Relaxed structures: I4/mmm Li2CN2(213) on P-3m1 La2O3(0001)

2 cells of Li2CN2(213) on 6 of La2O3(0001), with [1-20] along [11-20]; the film is strained by +2.6% and −4.1% in the plane and +1.0% along its normal. The learned potential PET-MAD placed the film on the substrate, for up to three pairs of terminations. DFT then relaxed up to 6 Å on each side of the interface, with the rest of the substrate held and the rest of the film rigid, and the same atoms of each slab alone.

The interface (26 C, 36 La, 52 Li, 52 N and 54 O atoms), relaxed in r2SCAN+rVV10:
220
Lattice="-7.8482 0 0 1.9621 -10.1951 0 0 0 50.4" pbc="T T F"
O -5.887 -7.933 7.385
O -1.963 -7.933 7.385
O -3.925 -4.535 7.385
O -0.001 -4.535 7.385
O -5.888 -1.136 7.385
O -1.963 -1.136 7.385
La -3.927 -9.068 8.013
La -0.003 -9.068 8.013
La -5.889 -5.67 8.013
La -1.965 -5.67 8.013
La -3.927 -2.271 8.013
La -0.003 -2.271 8.013
O -5.884 -10.188 9.548
O -1.959 -10.188 9.548
O -3.921 -6.79 9.548
O 0.003 -6.79 9.548
O -5.883 -3.392 9.548
O -1.959 -3.392 9.548
La -5.889 -7.932 11.042
La -1.965 -7.932 11.042
La -3.927 -4.533 11.042
La -0.003 -4.533 11.042
La -5.889 -1.135 11.042
La -1.965 -1.135 11.042
O -3.922 -9.061 11.715
O 0.002 -9.061 11.715
O -5.884 -5.663 11.715
O -1.96 -5.663 11.715
O -3.922 -2.265 11.715
O 0.002 -2.265 11.715
O -5.886 -7.929 13.481
O -1.962 -7.929 13.481
O -3.924 -4.531 13.481
O 0 -4.531 13.481
O -5.886 -1.133 13.481
O -1.962 -1.133 13.481
La -3.924 -9.062 14.14
La 0 -9.062 14.14
La -5.886 -5.664 14.14
La -1.962 -5.664 14.14
La -3.924 -2.266 14.14
La 0 -2.266 14.14
O -3.924 -6.797 15.63
O 0 -6.797 15.63
O -5.886 -3.398 15.63
O -1.962 -3.398 15.63
O -3.924 0 15.63
O 0 0 15.63
La -5.886 -7.929 17.121
La -1.962 -7.929 17.121
La -3.924 -4.531 17.121
La 0 -4.531 17.121
La -5.886 -1.133 17.121
La -1.962 -1.133 17.121
O -3.924 -9.062 17.779
O 0 -9.062 17.779
O -5.886 -5.664 17.779
O -1.962 -5.664 17.779
O -3.924 -2.266 17.779
O 0 -2.266 17.779
O -5.933 -7.955 19.538
O 0.004 -4.571 19.466
O -1.961 -7.854 19.58
O -5.853 -1.163 19.606
O -1.977 -1.108 19.643
O -3.903 -4.535 19.731
La -3.945 -9.051 20.207
La -5.943 -5.714 20.248
La 0.009 -2.33 20.213
La -0.031 -9.022 20.275
La -1.874 -5.606 20.259
La -3.903 -2.243 20.261
O -2.148 -9.869 21.66
O -1.598 -3.435 21.692
O -7.771 -0.109 21.739
O 0.101 -6.74 21.785
O -6.163 -3.7 21.814
O -4.177 -6.909 21.943
O -3.933 -2.271 22.76
La -4.036 -4.571 23.086
La -1.87 -1.222 23.118
La -5.939 -1.093 23.074
La -2.038 -7.932 23.19
La 0.043 -4.471 23.409
La -5.882 -7.924 23.49
O -0.019 -9.148 23.634
O -2.027 -5.584 23.713
O 0.042 -2.139 24.011
O -4.037 -9.247 24.132
O -5.812 -5.699 24.474
Li -0.552 -9.485 25.4
N -3.629 -3.491 25.412
Li -2.144 -4.806 25.482
C -3.577 -2.288 25.6
N -1.874 -8.214 25.684
Li -3.136 -9.664 25.832
N -3.514 -1.063 25.767
C -2.421 -7.228 26.132
Li -4.521 -5.15 26.059
N -0.403 -4.334 26.265
Li -6.748 -5.629 26.385
Li -7.524 -0.543 26.443
N 0.964 -9.351 26.596
N -2.938 -6.208 26.558
C -0.438 -3.248 26.838
C 0.671 -8.268 27.083
Li -1.974 -0.788 27.296
N -0.489 -2.169 27.424
Li -1.128 -5.818 27.549
N -4.023 -10.147 27.644
N 0.369 -7.173 27.556
N -5.329 -5.069 27.878
Li -4.452 -1.224 27.865
C -4.179 -9.106 28.287
Li -3.658 -6.213 28.315
C -5.3 -3.954 28.381
Li -5.946 -6.759 28.723
Li -6.822 -1.58 28.692
N -4.33 -8.075 28.934
N -5.258 -2.836 28.893
N -2.877 -0.823 29.098
Li -1.335 -2.146 29.343
Li -0.406 -7.256 29.443
N -1.951 -5.964 29.416
C -1.018 -9.972 29.733
C -2.033 -4.843 29.902
Li -3.69 -2.422 30.119
Li -2.716 -7.673 30.157
N -1.124 -8.928 30.369
N -2.12 -3.712 30.375
N 1.139 -6.718 30.573
N 0.158 -1.62 30.573
Li -5.064 -8.019 30.821
Li -6.045 -2.922 30.821
C -6.715 -5.661 31.196
C -7.696 -0.563 31.196
Li 0.472 -8.399 31.572
Li -0.509 -3.302 31.572
N -5.734 -9.702 31.82
N -6.715 -4.604 31.82
N -3.538 -7.526 32.007
N -4.519 -2.429 32.007
Li -1.894 -8.828 32.255
Li -2.875 -3.73 32.255
C -3.545 -6.47 32.63
C -4.526 -1.372 32.63
Li -4.206 -9.208 33.006
Li -5.187 -4.111 33.006
N -3.544 -5.413 33.254
N -4.525 -0.316 33.254
N -0.368 -8.335 33.441
N -1.349 -3.238 33.441
Li 1.277 -9.637 33.688
Li 0.296 -4.539 33.688
C -0.374 -7.278 34.064
C -1.355 -2.181 34.064
Li -1.036 -10.017 34.44
Li -2.017 -4.919 34.44
N -0.374 -6.222 34.687
N -1.355 -1.124 34.687
N -5.046 -9.144 34.874
N -6.027 -4.046 34.874
Li -4.382 -5.348 35.122
Li -5.363 -0.25 35.122
C -5.052 -8.087 35.498
C -6.033 -2.99 35.498
Li -6.694 -5.728 35.874
Li -7.675 -0.631 35.874
N -5.052 -7.031 36.121
N -6.033 -1.933 36.121
N -1.875 -9.953 36.308
N -2.856 -4.855 36.308
Li -1.212 -6.157 36.556
Li -2.193 -1.059 36.556
C -1.882 -8.896 36.931
C -2.863 -3.799 36.931
Li -3.524 -6.537 37.307
Li -4.505 -1.44 37.307
N -1.881 -7.84 37.555
N -2.862 -2.742 37.555
N 0.314 -5.664 37.742
N -0.667 -0.567 37.742
Li -5.896 -6.945 37.981
Li -6.877 -1.848 37.981
C 1.259 -9.68 38.32
C 0.278 -4.582 38.32
Li -0.366 -7.325 38.745
Li -1.347 -2.227 38.745
N 1.217 -8.603 38.9
N 0.236 -3.505 38.9
N -4.305 -6.495 39.197
N -5.286 -1.398 39.197
Li -2.736 -7.785 39.401
Li -3.717 -2.688 39.401
C -4.4 -5.425 39.78
C -5.381 -0.328 39.78
Li -5.09 -8.143 40.163
Li -6.071 -3.045 40.163
N -3.516 -9.45 40.368
N -4.497 -4.352 40.368
N -1.169 -7.383 40.622
N -2.15 -2.285 40.622
Li 0.428 -8.648 40.801
Li -0.553 -3.55 40.801
C -1.288 -6.282 41.163
C -2.269 -1.185 41.163
Li -1.86 -9.074 41.372
Li -2.841 -3.976 41.372
N -1.406 -5.19 41.685
N -2.387 -0.092 41.685
N -5.892 -8.277 42.036
N -6.873 -3.18 42.036
Li -4.538 -9.648 42.094
Li -5.519 -4.55 42.094
C -6.068 -7.151 42.533
C -7.049 -2.053 42.533
Li 1.077 -9.926 42.934
Li 0.096 -4.828 42.934
N -6.255 -6.053 42.998
N -7.236 -0.956 42.998

The strained slab of I4/mmm Li2CN2(213) alone (26 C, 52 Li and 52 N atoms), relaxed in r2SCAN+rVV10:
130
Lattice="-7.8482 0 0 1.9621 -10.1951 0 0 0 32" pbc="T T F"
Li -0.856 -9.703 7.148
N -2.341 -8.487 7.077
Li -1.837 -4.605 7.148
N -3.321 -3.389 7.078
C -2.528 -7.384 7.537
C -3.509 -2.287 7.537
Li -3.093 -9.986 7.957
N -2.712 -6.252 8.02
Li -4.074 -4.888 7.957
N -3.693 -1.155 8.02
N 0.645 -9.355 8.411
N -0.336 -4.257 8.411
Li -6.738 -5.468 8.68
Li -7.719 -0.37 8.68
C 0.529 -8.254 8.922
C -0.452 -3.156 8.922
Li -1.183 -5.886 9.267
Li -2.164 -0.789 9.267
N 0.41 -7.144 9.448
N -0.571 -2.047 9.448
N -4.106 -10.177 9.696
N -5.086 -5.08 9.696
Li -3.516 -6.387 9.892
Li -4.497 -1.289 9.892
C -4.206 -9.101 10.284
C -5.187 -4.003 10.284
Li -5.867 -6.738 10.669
Li -6.848 -1.641 10.669
N -4.305 -8.029 10.869
N -5.286 -2.932 10.869
N -1.978 -5.919 11.161
N -2.959 -0.822 11.161
Li -0.399 -7.192 11.329
Li -1.38 -2.095 11.329
C -1.067 -9.934 11.734
C -2.048 -4.837 11.734
Li -2.716 -7.565 12.088
Li -3.697 -2.468 12.088
N -1.135 -8.848 12.306
N -2.116 -3.75 12.306
N 1.139 -6.693 12.517
N 0.158 -1.596 12.517
Li -5.064 -7.995 12.765
Li -6.045 -2.897 12.765
C -6.715 -5.637 13.14
C -7.697 -0.539 13.14
Li 0.472 -8.375 13.517
Li -0.509 -3.278 13.517
N -5.734 -9.678 13.764
N -6.715 -4.58 13.764
N -3.539 -7.502 13.951
N -4.52 -2.405 13.951
Li -1.894 -8.804 14.199
Li -2.875 -3.706 14.199
C -3.545 -6.446 14.574
C -4.526 -1.348 14.574
Li -4.206 -9.184 14.95
Li -5.187 -4.087 14.95
N -3.544 -5.389 15.198
N -4.526 -0.291 15.198
N -0.368 -8.311 15.385
N -1.349 -3.213 15.385
Li 1.276 -9.613 15.633
Li 0.295 -4.515 15.633
C -0.375 -7.254 16.008
C -1.356 -2.157 16.008
Li -1.036 -9.993 16.384
Li -2.017 -4.895 16.384
N -0.374 -6.198 16.632
N -1.355 -1.1 16.632
N -5.046 -9.12 16.819
N -6.027 -4.022 16.819
Li -4.382 -5.324 17.067
Li -5.363 -0.226 17.067
C -5.053 -8.063 17.442
C -6.033 -2.966 17.442
Li -6.695 -5.704 17.818
Li -7.676 -0.607 17.818
N -5.052 -7.007 18.066
N -6.033 -1.909 18.066
N -1.876 -9.929 18.253
N -2.857 -4.831 18.253
Li -1.212 -6.133 18.5
Li -2.193 -1.035 18.5
C -1.882 -8.872 18.876
C -2.863 -3.774 18.876
Li -3.524 -6.513 19.252
Li -4.505 -1.415 19.252
N -1.881 -7.816 19.499
N -2.862 -2.718 19.499
N 0.314 -5.64 19.686
N -0.667 -0.542 19.686
Li -5.897 -6.921 19.925
Li -6.878 -1.823 19.925
C 1.259 -9.656 20.265
C 0.278 -4.558 20.265
Li -0.366 -7.301 20.69
Li -1.347 -2.203 20.69
N 1.216 -8.579 20.844
N 0.235 -3.481 20.844
N -4.306 -6.471 21.141
N -5.287 -1.374 21.141
Li -2.736 -7.761 21.346
Li -3.717 -2.663 21.346
C -4.401 -5.401 21.724
C -5.382 -0.304 21.724
Li -5.09 -8.118 22.107
Li -6.071 -3.021 22.107
N -3.516 -9.426 22.313
N -4.497 -4.328 22.313
N -1.169 -7.359 22.567
N -2.15 -2.261 22.567
Li 0.427 -8.624 22.745
Li -0.554 -3.526 22.745
C -1.288 -6.258 23.107
C -2.269 -1.161 23.107
Li -1.861 -9.05 23.316
Li -2.842 -3.952 23.316
N -1.406 -5.166 23.629
N -2.387 -0.068 23.629
Li -4.538 -9.623 24.039
N -5.892 -8.253 23.981
Li -5.519 -4.526 24.039
N -6.873 -3.156 23.981
C -6.069 -7.127 24.477
C -7.05 -2.029 24.477
Li 1.077 -9.902 24.878
N -6.255 -6.029 24.942
Li 0.096 -4.804 24.878
N -7.236 -0.932 24.942
